Relaxed point defects in SmLuO3 (Pnma)

Each is one defect in a periodic cell, named by the atoms that it adds and removes. Nearby atoms may have rearranged, and its site needn't be the most stable one. Unless it was free, the lattice is the bulk crystal's, which may come from another functional.

O in place of one Sm atom (Lu16O49Sm15, charge -3), loosely relaxed in r2SCAN:
80
Lattice="0 0 11.3223 -5.9368 -8.2816 5.6612 5.9368 -8.2816 5.6612" pbc="T T T"
Sm -0.366 -2.206 2.926
O 1.021 -3.804 3.85
O -1.89 -3.727 4.632
O -0.462 -6.279 4.961
Lu -0.016 -0.025 5.553
Lu -0.102 -8.331 5.711
Sm -2.687 -5.89 5.681
Lu 0.017 -4.151 5.752
Sm 3.325 -6.299 5.896
O -3.484 -8.082 6.093
O 0.389 -2.138 6.45
O 1.753 -7.801 6.778
O 1.661 -4.938 6.871
O -4.33 -7.153 6.958
O 4.576 -7.731 7.225
O -1.226 -4.825 7.424
O -1.03 -7.933 7.643
O 3.305 -10.373 7.71
O -2.614 -10.336 7.815
Sm 0.304 -6.296 8.42
Lu 3.009 -8.292 8.531
Lu -3.073 -8.183 8.505
Lu 2.915 -4.159 8.483
Lu -2.918 -12.404 8.585
Sm -0.375 -10.219 8.637
Sm -0.432 -1.932 8.595
O 2.548 -6.227 9.304
O -3.154 -6.187 9.361
O 1.148 -11.718 9.58
O -4.709 -9.128 9.605
O 1.15 -3.375 9.599
O 1.171 -8.827 9.686
O -1.766 -11.58 10.208
O 4.199 -9.104 10.161
O -1.803 -3.398 10.208
O -1.877 -8.636 10.356
O -0.389 -14.418 10.475
O -0.314 -6.126 10.637
Sm 2.572 -10.461 11.247
Lu -0.06 -12.429 11.344
Sm -3.263 -10.175 11.292
Lu -0.037 -4.059 11.287
Lu 0.039 -16.456 11.357
Lu 0.036 -8.218 11.427
Sm 3.312 -6.065 11.434
Sm -2.589 -6.334 11.474
O 0.401 -1.96 12.106
O 1.935 -12.589 12.244
O 0.313 -10.269 12.152
O -4.029 -7.905 12.328
O 1.914 -4.458 12.338
O 1.764 -7.457 12.496
O -1.432 -12.95 12.843
O 4.79 -7.888 13.084
O -1.09 -4.562 13.142
O -1.168 -7.587 13.163
O 3.278 -10.317 13.419
O -2.616 -10.338 13.453
Lu 2.873 -12.467 14.219
Lu 2.918 -8.23 14.158
Sm 0.337 -6.081 14.155
Sm -0.351 -10.396 14.333
Lu -2.973 -8.297 14.254
O -3.365 -6.187 14.869
O -4.986 -8.606 15.035
O 2.596 -6.183 14.969
O 1.124 -8.851 15.278
O 1.226 -11.669 15.374
O -1.74 -9.15 15.834
O -1.822 -12.019 15.929
O 4.107 -8.772 15.908
O -0.431 -14.558 16.534
Sm 2.596 -10.22 16.849
Lu 0.057 -12.518 16.986
Sm -3.266 -10.53 17.002
O 0.346 -10.41 17.801
O 1.808 -13.183 18.088
O -1.17 -13.04 18.79
Sm 0.311 -14.64 19.644
Lu 2.875 -12.39 19.766

O in place of one Sm atom (Lu16O49Sm15, charge -5), loosely relaxed in r2SCAN:
80
Lattice="0 0 11.3223 -5.9368 -8.2816 5.6612 5.9368 -8.2816 5.6612" pbc="T T T"
Sm -0.37 -2.193 2.929
O 0.98 -3.83 3.846
O -1.836 -3.631 4.592
O -0.508 -6.33 4.912
Lu -0.018 -0.037 5.586
Lu -5.653 -8.069 5.778
Sm -2.791 -6.125 5.774
Lu -0.033 -4.213 5.76
Sm 3.389 -6.337 5.894
O 0.348 -2.178 6.458
O 1.76 -7.82 6.732
O 1.655 -4.982 6.875
O 4.59 -7.745 7.216
O -4.378 -6.965 7.194
O -1.244 -4.899 7.432
O -1.172 -7.896 7.517
O 3.323 -10.364 7.712
O -2.67 -10.298 7.856
Sm 0.288 -6.385 8.43
Lu 2.853 -12.363 8.506
Lu 3.009 -8.295 8.499
Lu -3.199 -8.068 8.543
Lu 2.897 -4.171 8.483
Lu -2.944 -12.389 8.604
Lu -3.055 -4.261 8.563
Sm -0.467 -1.912 8.623
Sm -0.453 -10.151 8.661
O 2.56 -6.236 9.285
O 1.035 -8.625 9.548
O -3.052 -6.161 9.533
O 1.146 -11.598 9.583
O 1.18 -3.309 9.618
O -4.735 -9.145 9.653
O -1.78 -11.571 10.224
O 4.173 -9.044 10.166
O -1.777 -3.375 10.184
O -1.869 -8.642 10.382
O -0.36 -14.388 10.465
O -0.288 -6.093 10.656
Lu -0.019 -12.429 11.308
Sm 2.624 -10.469 11.301
Sm -3.261 -10.143 11.343
Lu -0.011 -4.023 11.287
Lu 0.028 -8.179 11.428
Sm 3.338 -6.064 11.428
Sm -2.57 -6.326 11.638
O 0.356 -10.23 12.055
O 0.438 -1.94 12.121
O 1.981 -12.546 12.198
O -4.029 -7.924 12.382
O 1.88 -4.509 12.385
O 1.747 -7.441 12.508
O -1.394 -12.853 12.851
O 4.692 -7.868 13.016
O -1.136 -4.575 13.106
O -1.174 -7.593 13.196
O -2.643 -10.351 13.48
O 3.256 -10.331 13.458
Sm 0.325 -6.056 14.128
Sm -0.276 -10.508 14.226
Lu 2.909 -8.206 14.181
Lu -2.98 -8.351 14.457
O -5.174 -8.486 14.871
O -3.377 -6.153 14.857
O 2.58 -6.174 15
O 1.189 -8.939 15.271
O 1.246 -11.726 15.397
O -1.457 -9.404 15.694
O 4.088 -8.732 15.919
O -1.854 -12.175 15.97
O -0.363 -14.555 16.63
O -3.43 -8.322 16.663
Sm 2.635 -10.209 16.839
Lu 0.058 -12.49 17.031
Sm -3.168 -10.525 17.009
Lu -0.09 -8.37 16.969
O 0.348 -10.408 17.858
O 1.788 -13.164 18.141
O -1.21 -13.02 18.812
Sm 0.313 -14.677 19.59

O in place of one Sm atom (Lu16O49Sm15, charge -2, atomic moments summing to 0.9 μB), loosely relaxed in r2SCAN:
80
Lattice="0 0 11.3223 -5.9368 -8.2816 5.6612 5.9368 -8.2816 5.6612" pbc="T T T"
Lu 2.962 -4.143 2.836
Sm -0.347 -2.063 2.977
O 1.184 -3.536 3.951
O -1.759 -3.522 4.498
O -0.407 -6.174 4.921
Lu -0.008 -8.259 5.716
Sm -2.631 -6.268 5.713
Lu -0.006 -4.131 5.679
Lu 0.009 -0.129 5.71
Sm 3.329 -6.236 5.869
O -3.934 -7.949 6.486
O 0.406 -2.086 6.494
O 1.756 -4.767 6.792
O 1.702 -7.604 6.858
O 4.517 -7.857 7.139
O -1.205 -7.576 7.406
O -1.089 -4.551 7.537
O -2.619 -10.331 7.728
O 3.329 -10.412 7.759
Sm 0.338 -6.127 8.379
Lu 2.962 -8.285 8.523
Lu -3.085 -8.202 8.477
Sm -0.384 -10.422 8.6
Sm -0.378 -2.264 8.662
O -3.214 -6.176 9.271
O 2.625 -6.233 9.322
O 1.026 -12.039 9.401
O 1.187 -9.053 9.611
O 1.16 -3.684 9.62
O -4.724 -9.013 9.675
O -1.747 -11.798 10.175
O -1.828 -8.868 10.203
O 4.178 -8.937 10.217
O -1.836 -3.629 10.272
O -0.357 -14.537 10.469
O -0.319 -6.26 10.586
Sm -3.268 -10.394 11.151
Sm 2.623 -10.446 11.226
Lu 0.015 -16.534 11.311
Lu 0.007 -8.333 11.279
Lu 0.032 -12.529 11.367
Sm -2.587 -6.203 11.405
Lu 0.002 -4.179 11.386
Sm 3.231 -6.205 11.496
O 2.072 -12.781 12.125
O 0.366 -10.408 12.081
O 0.349 -2.115 12.119
O 1.835 -7.737 12.366
O -4.163 -7.595 12.386
O 1.758 -4.831 12.487
O -1.36 -13.063 12.845
O 4.727 -7.493 12.944
O -1.104 -7.857 13.112
O -1.184 -4.892 13.067
O -2.616 -10.349 13.347
O 3.37 -10.321 13.336
Lu 2.827 -12.455 14.141
Lu -2.913 -12.431 14.143
Lu -3.063 -8.305 14.119
Lu 3.033 -8.279 14.134
Sm 0.37 -6.342 14.098
Lu -2.961 -4.174 14.124
Sm -0.37 -10.148 14.234
O -3.368 -6.245 14.885
O 2.66 -6.202 14.914
O 0.097 -14.042 15.102
O -4.783 -9.042 15.212
O 1.084 -8.573 15.152
O 1.287 -11.415 15.275
O -1.756 -11.697 15.826
O 4.216 -9.023 15.77
O -1.818 -8.807 15.869
O -0.365 -14.518 16.315
Lu 0.052 -12.298 16.84
Sm 2.728 -10.348 16.9
Sm -3.322 -10.247 16.878
O 0.398 -10.308 17.749
O 1.84 -12.973 17.955
O -1.163 -12.885 18.618
Sm 0.321 -14.328 19.636

O in place of one Sm atom (Lu16O49Sm15, charge -4, atomic moments summing to 0.9 μB), loosely relaxed in r2SCAN:
80
Lattice="0 0 11.3223 -5.9368 -8.2816 5.6612 5.9368 -8.2816 5.6612" pbc="T T T"
Sm -0.381 -2.211 2.922
O 1.007 -3.817 3.85
O -1.876 -3.692 4.61
O -0.498 -6.306 4.943
Lu -0.013 -0.037 5.556
Sm -2.755 -5.976 5.733
Lu -5.753 -8.094 5.791
Lu -0.014 -4.17 5.76
Sm 3.345 -6.335 5.892
O -3.398 -8.224 6.013
O 0.379 -2.154 6.451
O 1.75 -7.829 6.758
O 1.64 -4.974 6.874
O -4.483 -6.857 7.144
O 4.566 -7.768 7.215
O -1.242 -4.872 7.415
O -1.038 -7.952 7.633
O 3.295 -10.382 7.719
O -2.632 -10.343 7.841
Lu -3.159 -8.123 8.399
Sm 0.285 -6.326 8.429
Lu 3.002 -8.299 8.523
Lu 2.9 -4.156 8.466
Lu -2.919 -12.408 8.587
Sm -0.412 -10.182 8.65
Sm -0.436 -1.885 8.624
O 2.546 -6.229 9.283
O -3.068 -6.176 9.385
O 1.135 -11.694 9.573
O -4.719 -9.116 9.589
O 1.16 -3.344 9.6
O 1.152 -8.787 9.673
O -1.763 -11.58 10.208
O 4.197 -9.086 10.158
O -1.787 -3.375 10.19
O -1.868 -8.628 10.342
O -0.386 -14.408 10.469
O -0.292 -6.109 10.654
Lu -0.05 -12.433 11.338
Sm 2.577 -10.46 11.253
Sm -3.255 -10.149 11.264
Lu -0.026 -4.035 11.285
Lu 0.031 -8.211 11.431
Sm 3.311 -6.049 11.408
Sm -2.58 -6.345 11.488
O 0.317 -10.256 12.133
O 0.407 -1.952 12.113
O 1.962 -12.528 12.215
O -4.016 -7.928 12.335
O 1.909 -4.465 12.346
O 1.766 -7.444 12.495
O -1.442 -12.942 12.826
O 4.797 -7.919 13.092
O -1.101 -4.552 13.132
O -1.177 -7.567 13.16
O -2.614 -10.347 13.424
O 3.282 -10.313 13.425
Lu 2.884 -12.478 14.211
Lu 2.916 -8.225 14.162
Sm 0.323 -6.065 14.155
Sm -0.325 -10.449 14.31
Lu -2.958 -8.323 14.28
O -3.372 -6.195 14.884
O -4.999 -8.556 15.036
O 2.579 -6.185 14.98
O 1.147 -8.891 15.278
O 1.245 -11.701 15.391
O -1.645 -9.235 15.743
O -1.817 -12.068 15.92
O 4.11 -8.745 15.907
O -0.417 -14.568 16.573
Sm 2.619 -10.199 16.852
Lu 0.06 -12.518 17.009
Sm -3.237 -10.519 17.009
Lu -0.116 -8.35 17.012
O 0.332 -10.418 17.811
O 1.799 -13.209 18.109
O -1.189 -13.063 18.793
Sm 0.313 -14.665 19.639
Lu 2.86 -12.395 19.789

O in place of one Lu atom (Lu15O49Sm16, charge +1), loosely relaxed in r2SCAN:
80
Lattice="0 0 11.3223 -5.9368 -8.2816 5.6612 5.9368 -8.2816 5.6612" pbc="T T T"
Lu -2.941 -4.112 2.884
Sm -0.283 -2.016 2.853
O 1.169 -3.463 3.914
O -1.815 -3.318 4.539
O -0.328 -6.103 4.953
Lu -0.092 -4.025 5.634
Lu 0.028 -8.227 5.738
O 5.516 -7.793 5.719
Sm -2.602 -6.328 5.778
Sm 3.169 -6.001 5.785
O 0.382 -1.952 6.415
O 1.824 -4.476 6.722
O -3.941 -7.867 6.757
O 1.746 -7.47 6.817
O 4.796 -7.68 6.949
O -1.157 -7.59 7.449
O -1.227 -4.661 7.358
O 3.39 -10.311 7.713
O -2.599 -10.362 7.782
Sm 0.318 -6.013 8.374
Lu 2.809 -8.331 8.476
Sm -0.367 -10.581 8.55
Lu -2.866 -8.298 8.586
Sm -0.273 -2.065 8.688
O 2.597 -6.226 9.211
O -3.35 -6.207 9.267
O -4.925 -8.623 9.4
O 1.005 -12.167 9.546
O 1.004 -3.799 9.464
O 1.188 -9.114 9.568
O -1.774 -9.164 10.246
O 4.087 -8.609 10.219
O -1.878 -12.169 10.332
O -1.901 -3.816 10.351
O -0.408 -6.347 10.52
O -0.441 -14.818 10.728
Sm -3.294 -10.578 11.265
Sm 2.697 -10.142 11.299
Lu -0.034 -8.354 11.261
Lu -5.87 -8.205 11.325
Sm 3.321 -6.376 11.363
Sm -2.648 -6.003 11.41
Lu 0.072 -4.275 11.376
Lu 0.021 -12.395 11.472
O 0.433 -10.433 12.127
O 0.45 -2.339 12.152
O 1.951 -7.984 12.255
O -4.159 -7.438 12.426
O 1.722 -13.248 12.493
O 1.756 -5.09 12.478
O 4.78 -7.552 13.04
O -1.199 -13.175 13.101
O -1.028 -7.89 13.124
O -1.198 -4.869 13.093
O -2.549 -10.346 13.37
O 3.382 -10.336 13.449
Sm 0.437 -14.668 14.012
Lu 2.921 -12.414 14.134
Lu -2.986 -8.234 14.088
Sm 0.324 -6.343 14.125
Lu 2.899 -4.166 14.062
Lu 3.015 -8.247 14.164
Lu -2.919 -12.373 14.257
Sm -0.357 -10.149 14.29
O -3.322 -6.185 14.911
O 2.623 -6.225 14.92
O -4.676 -8.977 15.136
O 1.165 -11.65 15.236
O 1.096 -8.626 15.185
O 4.142 -9.125 15.77
O -1.853 -11.539 15.922
O -1.84 -8.577 15.94
O -0.37 -14.384 16.165
Lu -0.085 -12.336 16.904
Sm 2.665 -10.513 16.894
Sm -3.498 -9.944 16.943
O 0.42 -10.265 17.758
O 1.818 -12.805 18.041
O -1.074 -12.842 18.793
Sm 0.41 -14.38 19.664

O in place of one Lu atom (Lu15O49Sm16, charge -1), loosely relaxed in r2SCAN:
80
Lattice="0 0 11.3223 -5.9368 -8.2816 5.6612 5.9368 -8.2816 5.6612" pbc="T T T"
Lu -2.943 -4.129 2.873
Sm -0.3 -2.005 2.855
O 1.165 -3.481 3.899
O -1.805 -3.349 4.539
O -0.328 -6.106 4.947
Lu -0.068 -4.032 5.641
Lu 0.049 -8.219 5.732
Sm 3.266 -6.004 5.676
Sm -2.614 -6.327 5.772
O 4.899 -7.893 5.902
O 0.369 -1.962 6.433
O 1.846 -4.494 6.703
O -3.938 -7.833 6.783
O 1.822 -7.483 6.77
O 4.854 -8.038 7.305
O -1.225 -4.692 7.349
O -1.096 -7.596 7.465
O -2.576 -10.344 7.749
O 3.348 -10.327 7.75
Sm 0.346 -6.021 8.355
Lu 2.826 -8.296 8.484
Sm -0.357 -10.54 8.559
Lu -2.836 -8.29 8.584
Sm -0.286 -2.037 8.702
O -3.358 -6.205 9.256
O 2.574 -6.215 9.259
O 1.014 -3.761 9.448
O -4.83 -8.729 9.482
O 1.061 -12.054 9.553
O 1.177 -9.079 9.571
O 4.089 -8.643 10.242
O -1.896 -12.047 10.289
O -1.752 -9.14 10.252
O -1.877 -3.798 10.327
O -0.404 -6.336 10.499
O -0.417 -14.448 10.63
Sm -3.318 -10.523 11.238
Sm 2.672 -10.185 11.267
Lu -0.022 -8.345 11.268
Lu -5.86 -8.196 11.328
Lu 0.008 -12.415 11.433
Sm 3.345 -6.381 11.388
Sm -2.634 -6.017 11.403
Lu 0.081 -4.273 11.354
O 0.431 -10.412 12.149
O 0.469 -2.362 12.171
O 1.961 -7.978 12.255
O -4.112 -7.477 12.393
O 1.752 -13.2 12.475
O 1.771 -5.08 12.45
O -1.193 -13.222 13.098
O -1.028 -7.85 13.114
O 4.791 -7.588 13.065
O -1.186 -4.868 13.076
O -2.54 -10.346 13.352
O 3.385 -10.345 13.417
Sm 0.47 -14.711 13.886
Lu 2.907 -4.131 14.034
Lu 2.926 -12.404 14.132
Lu -2.977 -8.235 14.081
Sm 0.335 -6.321 14.122
Lu -2.909 -12.383 14.232
Lu 3.004 -8.285 14.166
Sm -0.36 -10.162 14.299
O -3.326 -6.185 14.9
O 2.623 -6.215 14.857
O -4.701 -8.933 15.114
O 1.173 -11.637 15.24
O 1.069 -8.611 15.154
O 4.078 -9.144 15.844
O -1.846 -11.554 15.917
O -1.835 -8.571 15.943
O -0.36 -14.415 16.107
Lu -0.076 -12.38 16.895
Sm 2.641 -10.545 16.936
Sm -3.532 -9.879 16.935
O 0.399 -10.274 17.747
O 1.873 -12.77 17.983
O -1.066 -12.887 18.786
Sm 0.335 -14.45 19.834

O in place of one Lu atom (Lu15O49Sm16, charge -3), loosely relaxed in r2SCAN:
80
Lattice="0 0 11.3223 -5.9368 -8.2816 5.6612 5.9368 -8.2816 5.6612" pbc="T T T"
Sm -0.319 -2.115 2.778
O 1.09 -3.617 3.914
O -1.905 -3.792 4.649
O -0.448 -6.305 4.917
Sm -2.709 -5.913 5.634
Sm 3.481 -6.693 5.706
Lu 0.053 -4.175 5.747
O -3.324 -8.135 6.061
O 0.329 -2.138 6.499
O 1.817 -8.021 6.69
O -4.271 -7.26 6.8
O 1.795 -5.031 6.758
O -1.203 -4.921 7.4
O 4.659 -7.56 7.536
O -0.947 -8.009 7.609
O 3.322 -10.375 7.709
O -2.635 -10.383 7.794
Lu -3.003 -8.252 8.372
Sm 0.349 -6.353 8.37
Lu 2.895 -4.195 8.434
Lu -2.943 -4.131 8.517
Lu -2.924 -12.456 8.608
Sm -0.377 -10.226 8.582
Lu 2.967 -8.337 8.559
Sm -0.41 -1.854 8.784
O -3.374 -6.2 9.218
O 2.527 -6.245 9.306
O -4.819 -8.899 9.489
O 1.156 -3.425 9.549
O 1.169 -11.719 9.591
O 1.121 -8.823 9.64
O -1.785 -11.507 10.203
O 4.131 -9.103 10.211
O -1.808 -3.394 10.223
O -1.915 -8.641 10.262
O -0.517 -14.196 10.496
O -0.423 -6.158 10.51
Sm 2.59 -10.501 11.218
Sm -3.372 -10.153 11.187
Lu -0.113 -12.294 11.315
Lu 5.85 -8.365 11.3
Lu -0.04 -4.121 11.271
Lu -0.024 -8.226 11.373
Sm -2.671 -6.359 11.37
Sm 3.301 -6.078 11.466
O 0.363 -10.227 12.138
O 0.418 -2.137 12.058
O -4.013 -7.966 12.193
O 1.853 -12.684 12.319
O 1.676 -7.436 12.435
O 1.858 -4.572 12.399
O 4.655 -7.7 12.982
O -1.227 -7.53 13.061
O -1.1 -4.574 13.12
O -1.018 -12.789 13.239
O -2.621 -10.405 13.317
O 3.33 -10.341 13.38
Sm 0.243 -14.501 14.044
Lu 2.816 -8.295 14.057
Sm 0.303 -6.101 14.069
Lu -2.969 -8.34 14.164
Sm -0.386 -10.536 14.279
O -3.35 -6.208 14.821
O -4.965 -8.544 14.855
O 2.523 -6.231 14.914
O 1.077 -8.962 15.21
O 1.175 -11.886 15.3
O -1.743 -9.229 15.731
O 3.906 -8.707 15.865
O -1.909 -12.102 15.982
O -0.39 -14.585 16.213
Sm 2.565 -10.23 16.859
Lu -0.135 -8.371 16.93
Lu 0.014 -12.513 17.048
Sm -3.368 -10.508 16.964
O 0.311 -10.461 17.742
O 1.793 -13.196 18.067
O -1.186 -13.107 18.769
Lu 2.902 -12.415 19.732
Sm 0.281 -14.692 19.866

O in place of one Lu atom (Lu15O49Sm16, charge -5), loosely relaxed in r2SCAN:
80
Lattice="0 0 11.3223 -5.9368 -8.2816 5.6612 5.9368 -8.2816 5.6612" pbc="T T T"
Sm -0.203 -2.262 2.681
O 1.14 -3.9 3.805
O -1.759 -3.492 4.494
O -0.295 -6.25 4.901
Lu 0.005 -0.034 5.375
Sm 3.2 -6.374 5.57
Sm -2.636 -6.368 5.684
Lu -0.027 -4.149 5.67
O 0.314 -2.104 6.435
O 1.936 -4.632 6.631
O -3.969 -7.821 6.704
O 1.776 -7.759 6.759
O -1.195 -4.981 7.317
O -1.075 -7.935 7.495
O -2.59 -10.392 7.582
O 3.963 -6.387 7.625
O 3.377 -10.272 7.765
Sm 0.38 -6.385 8.307
Lu -2.978 -4.218 8.42
Sm -0.315 -10.245 8.54
Lu -2.999 -8.377 8.538
O 5.369 -8.373 8.629
Lu 3.179 -8.15 8.567
Sm -0.353 -1.891 8.687
O -3.454 -6.296 9.216
O 1.12 -8.738 9.47
O 1.248 -3.405 9.457
O 1.201 -11.677 9.571
O 2.319 -6.121 9.585
O -4.48 -9.384 9.752
O -1.741 -3.549 10.115
O -1.794 -11.895 10.171
O -1.743 -9.055 10.214
O -0.527 -6.249 10.384
O 3.743 -8.56 10.679
O -0.448 -14.38 10.863
Sm 2.62 -10.371 11.14
Lu 0.124 -4.247 11.122
Lu 0.016 -12.318 11.318
Sm -3.305 -10.552 11.268
Lu -0.025 -8.241 11.27
Sm -2.663 -6.131 11.377
Sm 3.37 -6.348 11.562
O 0.394 -2.263 11.928
O 0.441 -10.247 12.064
O 1.899 -13.056 12.243
O -4.142 -7.632 12.232
O 1.8 -4.824 12.382
O 1.648 -7.616 12.476
O -1.218 -7.481 12.942
O -1.1 -4.634 13.003
O 4.852 -7.889 13.087
O -0.736 -12.479 13.315
O 3.329 -10.455 13.301
O -2.566 -10.289 13.403
Sm 0.237 -14.685 13.596
Lu -2.968 -8.227 13.977
Sm 0.41 -6.12 14
Lu 2.892 -8.42 14.055
Lu -2.796 -12.644 14.165
Sm -0.353 -10.432 14.24
O 2.766 -6.277 14.623
O -3.438 -6.143 14.833
O -4.794 -8.685 15.043
O 1.115 -8.863 15.2
O 1.296 -11.708 15.28
O 3.97 -8.813 15.847
O -1.785 -11.657 15.908
O -1.903 -8.606 15.867
O -0.401 -14.46 16.085
Sm -3.511 -10.073 16.732
Lu 0.009 -12.478 16.923
Sm 2.683 -10.386 16.871
Lu -0.006 -8.346 16.945
O 0.391 -10.37 17.711
O 2.01 -12.746 17.855
O -1.042 -13.18 18.733
Lu -2.886 -12.411 19.68
Lu 2.941 -12.385 19.76
Sm 0.157 -14.853 20.096

O in place of one Lu atom (Lu15O49Sm16, charge -2, atomic moments summing to 0.9 μB), loosely relaxed in r2SCAN:
80
Lattice="0 0 11.3223 -5.9368 -8.2816 5.6612 5.9368 -8.2816 5.6612" pbc="T T T"
Sm -0.314 -2.103 2.729
O 1.084 -3.617 3.899
O -1.916 -3.791 4.676
O -0.437 -6.29 4.9
Sm -2.667 -5.888 5.641
Sm 3.501 -6.676 5.718
Lu 0.065 -4.161 5.743
O -3.485 -8.119 6.01
O 0.346 -2.141 6.533
O 1.809 -7.984 6.697
O 1.809 -5.022 6.743
O -4.35 -7.323 6.763
O -1.197 -4.92 7.39
O -1.062 -7.968 7.51
O 4.686 -7.584 7.562
O 3.322 -10.361 7.722
O -2.646 -10.376 7.761
Sm 0.341 -6.378 8.343
Lu -3.028 -8.304 8.433
Lu 2.886 -4.195 8.428
Lu -2.937 -4.128 8.506
Lu -2.934 -12.449 8.595
Sm -0.378 -10.242 8.56
Lu 2.956 -8.329 8.562
Sm -0.404 -1.829 8.838
O -3.399 -6.234 9.143
O 2.531 -6.24 9.302
O -4.825 -8.927 9.521
O 1.157 -3.433 9.547
O 1.168 -11.697 9.579
O 1.05 -8.761 9.566
O -1.789 -11.519 10.191
O -1.811 -3.401 10.222
O 4.079 -9.059 10.257
O -1.942 -8.647 10.265
O -0.46 -14.224 10.526
O -0.454 -6.163 10.484
Sm 2.588 -10.499 11.239
Sm -3.369 -10.184 11.223
Lu -0.099 -12.29 11.303
Lu 5.845 -8.392 11.322
Sm -2.697 -6.366 11.345
Lu -0.038 -4.142 11.257
Lu -0.023 -8.217 11.365
Sm 3.312 -6.09 11.455
O 0.424 -2.14 12.021
O 0.357 -10.222 12.133
O -4.03 -7.954 12.237
O 1.852 -12.708 12.322
O 1.699 -7.46 12.42
O 1.863 -4.587 12.38
O -1.227 -7.479 13.028
O 4.712 -7.738 13.051
O -1.077 -4.528 13.133
O -1.046 -12.8 13.206
O -2.603 -10.393 13.335
O 3.339 -10.344 13.391
Sm 0.209 -14.454 14.093
Lu 2.827 -8.288 14.074
Sm 0.317 -6.071 14.065
Lu -2.922 -8.315 14.158
Sm -0.381 -10.556 14.289
O -3.329 -6.196 14.839
O 2.542 -6.227 14.92
O -4.879 -8.558 14.97
O 1.093 -8.995 15.202
O 1.164 -11.938 15.29
O -1.743 -9.209 15.751
O 3.916 -8.716 15.883
O -1.887 -12.11 15.967
O -0.376 -14.593 16.255
Sm -3.365 -10.546 16.917
Sm 2.581 -10.237 16.868
Lu -0.101 -8.359 16.905
Lu 0.019 -12.513 17.07
O 0.321 -10.451 17.734
O 1.813 -13.193 18.069
O -1.174 -13.105 18.789
Lu 2.913 -12.408 19.742
Sm 0.308 -14.678 19.868

O in place of one Lu atom (Lu15O49Sm16, charge -4, atomic moments summing to 0.9 μB), loosely relaxed in r2SCAN:
80
Lattice="0 0 11.3223 -5.9368 -8.2816 5.6612 5.9368 -8.2816 5.6612" pbc="T T T"
Sm -0.195 -2.328 2.693
O 1.158 -3.879 3.817
O -1.766 -3.562 4.54
O -0.297 -6.276 4.896
Lu -0.022 -0.053 5.444
Sm 3.283 -6.558 5.547
Sm -2.65 -6.3 5.653
Lu 0.034 -4.196 5.687
O 0.352 -2.139 6.446
O -3.997 -7.685 6.741
O 1.927 -4.791 6.69
O 1.758 -7.822 6.788
O -1.183 -5.003 7.317
O -1.068 -7.979 7.513
O 4.32 -6.921 7.457
O -2.621 -10.379 7.599
O 3.412 -10.271 7.78
Sm 0.401 -6.427 8.309
Lu -2.909 -4.215 8.439
Sm -0.356 -10.195 8.549
Lu -3.014 -8.346 8.501
Lu 3.021 -4.217 8.513
Lu 3.12 -8.233 8.578
O 5.518 -8.347 8.708
Sm -0.35 -1.849 8.652
O -3.388 -6.28 9.239
O 2.473 -6.129 9.424
O 1.071 -8.671 9.476
O 1.242 -3.346 9.49
O 1.214 -11.634 9.558
O -4.557 -9.327 9.719
O -1.744 -11.667 10.08
O -1.737 -3.465 10.119
O -1.838 -8.887 10.289
O -0.463 -6.203 10.421
O -0.509 -14.278 10.572
O 3.723 -8.596 10.674
Lu 0.09 -4.183 11.145
Lu -0.027 -12.345 11.244
Sm 2.622 -10.452 11.195
Sm -3.279 -10.44 11.241
Lu -0.03 -8.225 11.302
Sm -2.651 -6.178 11.382
Sm 3.338 -6.334 11.511
O 0.416 -10.261 12.046
O 0.411 -2.22 11.97
O -4.143 -7.674 12.248
O 1.875 -12.972 12.267
O 1.817 -4.792 12.347
O 1.642 -7.583 12.488
O -1.227 -7.446 12.96
O -1.081 -4.567 13.024
O 4.837 -7.953 13.109
O -0.899 -12.584 13.227
O 3.324 -10.444 13.345
O -2.565 -10.283 13.392
Sm 0.353 -14.485 13.803
Lu -2.947 -8.229 14.014
Sm 0.396 -6.081 14.002
Lu 2.854 -8.41 14.068
Sm -0.332 -10.522 14.205
O 2.675 -6.273 14.673
O -3.401 -6.128 14.797
O -4.809 -8.656 15.028
O 1.224 -11.886 15.207
O 1.094 -8.987 15.212
O -1.785 -11.646 15.895
O 3.851 -8.727 15.927
O -1.957 -8.572 15.926
O -0.375 -14.49 16.14
Sm -3.509 -10.071 16.766
Lu -0.01 -12.475 16.949
Sm 2.651 -10.388 16.899
Lu -0.028 -8.366 16.933
O 0.381 -10.406 17.727
O 2.003 -12.772 17.857
O -1.102 -13.23 18.683
Lu -2.873 -12.43 19.692
Lu 2.938 -12.377 19.765
Sm 0.229 -14.819 19.933
